Relaxed crystal structures

BaI2Cl4 (I4/mmm), relaxed in r2SCAN:
{"group": "I4/mmm", "cell": {"a": 5.675, "c": 16.658}, "sites": [["Ba", "2a", 0, 0, 0], ["I", "4d", 0, 0.5, 0.25], ["Cl", "8g", 0, 0.5, 0.0955]]}

BaBr2Cl4 (I4/mmm), relaxed in r2SCAN:
{"group": "I4/mmm", "cell": {"a": 5.552, "c": 15.987}, "sites": [["Ba", "2a", 0, 0, 0], ["Br", "4d", 0, 0.5, 0.25], ["Cl", "8g", 0, 0.5, 0.0996]]}

CdBr2Cl4 (P2/m), relaxed in PBE:
{"group": "P2/m", "cell": {"a": 7.227, "b": 4.38, "c": 8.122, "beta": 115.7}, "sites": [["Cd", "1a", 0, 0, 0], ["Br", "1c", 0, 0, 0.5], ["Br", "1h", 0.5, 0.5, 0.5], ["Cl", "2m", 0.7847, 0, 0.175], ["Cl", "2n", 0.2406, 0.5, 0.1868]]}

Li2PdCl4 (C2/m), relaxed in r2SCAN:
{"group": "C2/m", "cell": {"a": 7.648, "b": 9.785, "c": 3.856, "beta": 98.55}, "sites": [["Pd", "2a", 0, 0, 0], ["Li", "4f", 0.25, 0.25, 0.5], ["Cl", "4i", 0.2598, 0, 0.3972], ["Cl", "4g", 0, 0.2375, 0]]}

BaBr2Cl4 (I422), relaxed in r2SCAN:
{"group": "I422", "cell": {"a": 7.92, "c": 7.284}, "sites": [["Ba", "2a", 0, 0, 0], ["Br", "4d", 0, 0.5, 0.25], ["Cl", "8j", 0.2143, 0.7143, 0.25]]}

K2TeCl4 (P4/mmm), relaxed in PBE:
{"group": "P4/mmm", "cell": {"a": 7.44, "c": 4.315}, "sites": [["K", "2e", 0, 0.5, 0.5], ["Te", "1a", 0, 0, 0], ["Cl", "4j", 0.2493, 0.2493, 0]]}

HgBr2Cl4 (P2/m), relaxed in PBE:
{"group": "P2/m", "cell": {"a": 7.315, "b": 4.566, "c": 8.004, "beta": 113.77}, "sites": [["Hg", "1a", 0, 0, 0], ["Br", "1c", 0, 0, 0.5], ["Br", "1h", 0.5, 0.5, 0.5], ["Cl", "2m", 0.79, 0, 0.178], ["Cl", "2n", 0.2412, 0.5, 0.1943]]}

CaBr2Cl4 (P2/m), relaxed in r2SCAN:
{"group": "P2/m", "cell": {"a": 6.436, "b": 4.542, "c": 7.689, "beta": 110.84}, "sites": [["Ca", "1a", 0, 0, 0], ["Br", "1c", 0, 0, 0.5], ["Br", "1h", 0.5, 0.5, 0.5], ["Cl", "2m", 0.7221, 0, 0.192], ["Cl", "2n", 0.2346, 0.5, 0.187]]}

BaBr2Cl4 (P2/m), relaxed in r2SCAN:
{"group": "P2/m", "cell": {"a": 5.537, "b": 5.521, "c": 7.89, "beta": 104.96}, "sites": [["Ba", "1a", 0, 0, 0], ["Br", "1g", 0.5, 0, 0.5], ["Br", "1f", 0, 0.5, 0.5], ["Cl", "2m", 0.5674, 0, 0.2108], ["Cl", "2n", 0.0706, 0.5, 0.2119]]}

BaBr2Cl4 (C2/m), relaxed in r2SCAN:
{"group": "C2/m", "cell": {"a": 7.801, "b": 7.888, "c": 7.936, "beta": 99.55}, "sites": [["Ba", "2a", 0, 0, 0], ["Br", "4f", 0.25, 0.25, 0.5], ["Cl", "8j", 0.2804, 0.249, 0.2032]]}
